Relaxed structures: Cmc21 Bi2GeO5(110) on Cmcm TlI(111)

2 cells of Bi2GeO5(110) on 2 of TlI(111), with [1-10] along [11-2]; the film is strained by +3.7% and +0.2% in the plane and −1.2% along its normal. The learned potential PET-MAD placed the film on the substrate, for up to three pairs of terminations. DFT then relaxed up to 6 Å on each side of the interface, with the rest of the substrate held and the rest of the film rigid, and the same atoms of each slab alone.

The interface (32 Bi, 16 Ge, 24 I, 80 O and 24 Tl atoms), relaxed in r2SCAN+rVV10:
176
Lattice="-5.2786 6.7751 0 -8.3695 -6.7751 0 0 0 53.76" pbc="T T F"
I -6.997 -2.335 7.242
I -5.452 4.44 7.242
Tl -7.392 -5.753 7.281
Tl -5.847 1.022 7.281
I -9.033 1.631 8.023
I -2.209 1.631 8.023
Tl -10.075 -1.714 8.131
Tl -3.251 -1.714 8.131
Tl -5.905 -2.988 10.405
Tl -4.359 3.787 10.405
I -12.337 0.483 10.575
I -5.513 0.483 10.575
I -9.043 -2.26 11.311
I -7.498 4.515 11.311
Tl -8.68 1.218 11.423
Tl -1.855 1.218 11.423
Tl -11.189 -0.213 13.819
Tl -4.365 -0.213 13.819
I -5.513 -3.515 13.922
I -3.968 3.261 13.922
I -7.493 0.501 14.679
I -0.669 0.501 14.679
Tl -8.641 -2.801 14.783
Tl -7.095 3.974 14.783
Tl -9.644 2.548 17.148
Tl -2.82 2.548 17.148
I -10.792 -0.754 17.251
I -3.968 -0.754 17.251
I -7.493 -3.514 18.008
I -5.947 3.261 18.008
Tl -7.095 -0.04 18.112
Tl -0.271 -0.04 18.112
Tl -2.859 -1.375 20.458
Tl -9.718 -1.324 20.451
I -9.25 2.076 20.581
I -2.405 2.081 20.706
I -12.844 -0.77 21.129
Tl -5.615 2.554 21.341
Tl -7.312 -4.037 21.365
I -5.973 -0.827 21.352
I -7.221 4.649 23.94
Tl -7.739 0.859 24.038
I -11.22 1.153 24.089
Tl -3.534 4.241 24.156
I -8.65 -2.308 24.817
I -4.545 1.139 25.047
Tl -5.216 -2.23 25.613
Tl -1.02 1.132 25.609
O -8.276 0.967 26.696
O -4.102 4.395 26.75
Bi -6.489 3.967 26.768
Bi -10.621 0.58 26.89
O -1.255 -0.781 27.432
O -5.425 -4.158 27.482
O -7.477 -5.772 27.567
O -3.256 -2.419 27.585
O -6.274 -1.154 27.82
O -2.169 2.164 27.793
Ge -7.248 0.259 27.915
Ge -3.082 3.615 27.934
Bi -7.429 -3.704 28.289
Bi -3.253 -0.32 28.277
O -10.288 -1.848 28.384
O -6.198 1.671 28.368
Bi -13.359 -0.338 29.257
O -8.348 0.059 29.346
Bi -9.157 3.043 29.3
O -4.165 3.463 29.38
Ge -9.767 -0.916 29.818
Ge -5.594 2.499 29.837
O -6.058 -3.422 29.997
O -1.872 -0.039 29.981
O -8.173 -5.034 30.073
O -3.986 -1.66 30.087
O -11.037 0.253 30.053
O -6.859 3.651 30.146
O -5.077 1.272 30.947
O -9.263 -2.102 30.976
Bi -6.029 -1.06 31.016
Bi -1.855 2.328 31.023
Bi -6.518 -4.757 31.654
Bi -2.313 -1.376 31.654
O -9.397 2.412 31.729
O -5.201 5.806 31.724
O -6.702 -2.619 32.496
O -2.518 0.769 32.496
O -8.824 -4.265 32.659
O -4.639 -0.877 32.659
O -7.61 0.099 32.669
O -3.426 3.486 32.669
Ge -8.41 1.624 32.922
Ge -4.225 5.011 32.922
Bi -8.651 -2.082 33.286
Bi -4.466 1.306 33.286
O -11.381 -0.538 33.428
O -7.196 2.849 33.428
O -9.502 1.426 34.337
O -5.318 4.813 34.337
Bi -5.069 -2.271 34.473
Bi -0.884 1.117 34.473
Ge -10.95 0.5 34.839
Ge -6.766 3.888 34.839
O -6.933 -5.099 35.082
O -7.221 -1.941 35.112
O -2.749 -1.712 35.082
O -3.036 1.446 35.112
O -9.345 -3.619 35.244
O -5.161 -0.231 35.244
O -10.447 -0.621 36.071
Bi -7.18 0.417 36.132
O -6.262 2.766 36.071
Bi -2.995 3.805 36.132
Bi -7.705 -3.276 36.743
Bi -3.521 0.111 36.743
O -5.234 -2.877 36.81
O -1.05 0.511 36.81
O -7.854 -1.141 37.611
O -3.669 2.247 37.611
O -9.975 -2.787 37.774
O -5.791 0.601 37.774
O -8.762 1.577 37.783
O -4.577 4.964 37.783
Ge -9.561 3.102 38.037
Ge -5.376 6.49 38.037
Bi -9.802 -0.604 38.401
Bi -5.617 2.784 38.401
O -7.254 -5.835 38.543
O -3.069 -2.448 38.543
O -5.375 -3.871 39.451
O -1.191 -0.484 39.451
Bi -6.22 -0.793 39.587
Bi -2.035 2.595 39.587
Ge -6.823 -4.796 39.953
Ge -2.639 -1.409 39.953
O -8.085 -3.621 40.197
O -8.373 -0.463 40.226
O -3.9 -0.234 40.197
O -4.188 2.924 40.226
O -10.497 -2.141 40.358
O -6.312 1.247 40.358
O -11.599 0.857 41.185
Bi -8.316 1.88 41.184
O -7.414 4.245 41.185
Bi -4.131 5.267 41.184
Bi -8.87 -1.739 41.905
Bi -4.686 1.648 41.905
O -6.505 -1.29 41.983
O -2.32 2.098 41.983
O -4.967 -3.773 42.337
O -0.782 -0.386 42.337
O -9.014 0.389 42.727
O -4.829 3.777 42.727
O -11.168 -1.233 42.928
O -6.984 2.154 42.928
Ge -5.52 -2.278 43.01
Ge -1.335 1.109 43.01
O -8.286 -4.679 43.417
O -4.102 -1.292 43.417
Bi -10.908 1.143 43.43
Bi -6.723 4.53 43.43
O -6.445 -2.737 44.475
O -2.26 0.65 44.475
Bi -11.525 -2.318 44.717
Bi -7.34 1.07 44.717
Ge -8.007 -3.558 44.792
O -9.22 -2.352 44.811
Ge -3.822 -0.17 44.792
O -5.036 1.036 44.811
O -9.395 2.111 44.912
O -5.21 5.499 44.912
O -11.248 -0.498 45.883
O -7.063 2.89 45.883
O -7.718 -4.67 46.105
O -3.533 -1.282 46.105
Bi -13.156 0.008 46.491
Bi -8.971 3.395 46.491

The slab of Cmcm TlI(111) alone (24 I and 24 Tl atoms), relaxed in r2SCAN+rVV10:
48
Lattice="-5.2786 6.7751 0 -8.3695 -6.7751 0 0 0 30.72" pbc="T T F"
I -6.997 -2.335 6.631
I -5.452 4.44 6.631
Tl -7.392 -5.753 6.669
Tl -5.847 1.022 6.669
I -9.033 1.631 7.412
I -2.209 1.631 7.412
Tl -10.075 -1.714 7.519
Tl -3.251 -1.714 7.519
Tl -5.905 -2.988 9.793
Tl -4.359 3.787 9.793
I -12.337 0.483 9.963
I -5.513 0.483 9.963
I -9.043 -2.26 10.7
I -7.498 4.515 10.7
Tl -8.68 1.218 10.811
Tl -1.855 1.218 10.811
Tl -11.189 -0.213 13.207
Tl -4.365 -0.213 13.207
I -5.513 -3.515 13.31
I -3.968 3.261 13.31
I -7.493 0.501 14.067
I -0.669 0.501 14.067
Tl -8.641 -2.801 14.171
Tl -7.095 3.974 14.171
Tl -9.644 2.548 16.536
Tl -2.82 2.548 16.536
I -10.792 -0.754 16.639
I -3.968 -0.754 16.639
I -7.493 -3.514 17.396
I -5.947 3.261 17.396
Tl -7.095 -0.04 17.5
Tl -0.271 -0.04 17.5
Tl -9.598 -1.472 19.895
Tl -2.774 -1.471 19.897
I -9.242 2.007 20.015
I -2.419 2.004 20.014
I -12.761 -0.737 20.747
I -5.937 -0.737 20.746
Tl -7.109 -4.036 20.921
Tl -5.563 2.739 20.918
Tl -8.225 1.481 23.197
Tl -1.398 1.479 23.196
I -9.245 -1.872 23.306
I -2.418 -1.873 23.304
Tl -12.438 -1.267 24.044
Tl -5.612 -1.269 24.047
I -6.015 -4.672 24.09
I -4.468 2.106 24.086

The strained slab of Cmc21 Bi2GeO5(110) alone (32 Bi, 16 Ge and 80 O atoms), relaxed in r2SCAN+rVV10:
128
Lattice="-5.2786 6.7751 0 -8.3695 -6.7751 0 0 0 33.6" pbc="T T F"
Bi -10.593 1.07 6.756
Bi -6.408 4.458 6.755
O -8.529 0.709 7.146
O -4.345 4.097 7.146
O -5.367 -3.739 7.382
O -1.181 -0.351 7.381
O -6.652 -1.316 8.431
O -11.883 0.931 8.367
O -2.468 2.071 8.431
O -7.699 4.319 8.367
Ge -7.524 0.161 8.462
Ge -3.339 3.549 8.462
Bi -7.185 -3.579 8.557
Bi -3 -0.192 8.557
O -10.572 -1.873 8.788
O -6.388 1.515 8.788
Bi -13.146 -0.359 9.809
O -8.662 0.138 9.845
Bi -8.961 3.028 9.809
O -4.478 3.525 9.845
Ge -9.91 -1.057 10.246
Ge -5.726 2.331 10.247
O -6.055 -3.472 10.332
O -1.87 -0.084 10.332
O -8.175 -5.127 10.511
O -3.99 -1.739 10.511
O -11.229 -0.17 10.936
O -7.044 3.218 10.937
O -9.16 -2.256 11.25
Bi -5.999 -1.096 11.344
O -4.976 1.132 11.251
Bi -1.814 2.292 11.344
Bi -6.569 -4.727 12.071
Bi -2.385 -1.34 12.071
O -9.433 2.379 12.085
O -5.248 5.766 12.085
O -6.706 -2.619 12.865
O -2.522 0.768 12.865
O -8.828 -4.265 13.028
O -4.643 -0.878 13.028
O -7.615 0.098 13.037
O -3.43 3.486 13.037
Ge -8.414 1.623 13.291
Ge -4.229 5.011 13.291
Bi -8.655 -2.082 13.655
Bi -4.47 1.305 13.655
O -11.385 -0.539 13.797
O -7.2 2.849 13.797
O -9.507 1.425 14.705
O -5.322 4.813 14.705
Bi -5.073 -2.271 14.841
Bi -0.888 1.117 14.841
Ge -10.954 0.5 15.208
Ge -6.77 3.888 15.208
O -6.938 -5.1 15.451
O -7.225 -1.942 15.48
O -2.753 -1.712 15.451
O -3.04 1.446 15.48
O -9.35 -3.619 15.612
O -5.165 -0.232 15.612
O -10.451 -0.622 16.439
O -6.266 2.766 16.439
Bi -7.184 0.417 16.501
Bi -3 3.804 16.501
Bi -7.71 -3.277 17.112
Bi -3.525 0.111 17.112
O -5.238 -2.877 17.179
O -1.054 0.511 17.179
O -7.858 -1.141 17.979
O -3.673 2.246 17.979
O -9.979 -2.787 18.142
O -5.795 0.601 18.142
O -8.766 1.576 18.151
O -4.581 4.964 18.151
Ge -9.565 3.102 18.405
Ge -5.381 6.489 18.405
Bi -9.806 -0.604 18.769
Bi -5.622 2.783 18.769
O -7.258 -5.836 18.911
O -3.073 -2.448 18.911
O -5.38 -3.872 19.82
O -1.195 -0.484 19.82
Bi -6.224 -0.793 19.956
Bi -2.04 2.595 19.956
Ge -6.828 -4.797 20.322
Ge -2.643 -1.409 20.322
O -8.089 -3.622 20.565
O -8.377 -0.464 20.595
O -3.904 -0.234 20.565
O -4.192 2.924 20.595
O -10.501 -2.141 20.727
O -6.317 1.246 20.727
O -11.603 0.857 21.553
Bi -8.32 1.879 21.553
O -7.418 4.244 21.553
Bi -4.136 5.267 21.553
Bi -8.874 -1.74 22.273
Bi -4.69 1.648 22.273
O -6.509 -1.29 22.351
O -2.324 2.097 22.351
O -4.971 -3.773 22.706
O -0.786 -0.386 22.706
O -9.018 0.389 23.095
O -4.833 3.776 23.095
O -11.172 -1.234 23.296
O -6.988 2.154 23.296
Ge -5.524 -2.279 23.378
Ge -1.339 1.109 23.378
O -8.29 -4.679 23.786
O -4.106 -1.292 23.786
Bi -10.912 1.142 23.798
Bi -6.728 4.53 23.798
O -6.449 -2.737 24.844
O -2.265 0.65 24.844
Bi -11.529 -2.318 25.086
Bi -7.344 1.069 25.086
Ge -8.011 -3.558 25.161
O -9.224 -2.352 25.18
Ge -3.826 -0.171 25.161
O -5.04 1.036 25.18
O -9.399 2.111 25.281
O -5.215 5.498 25.281
O -11.252 -0.498 26.252
O -7.067 2.89 26.252
O -7.722 -4.67 26.474
O -3.537 -1.283 26.474
Bi -13.16 0.007 26.86
Bi -8.975 3.395 26.86
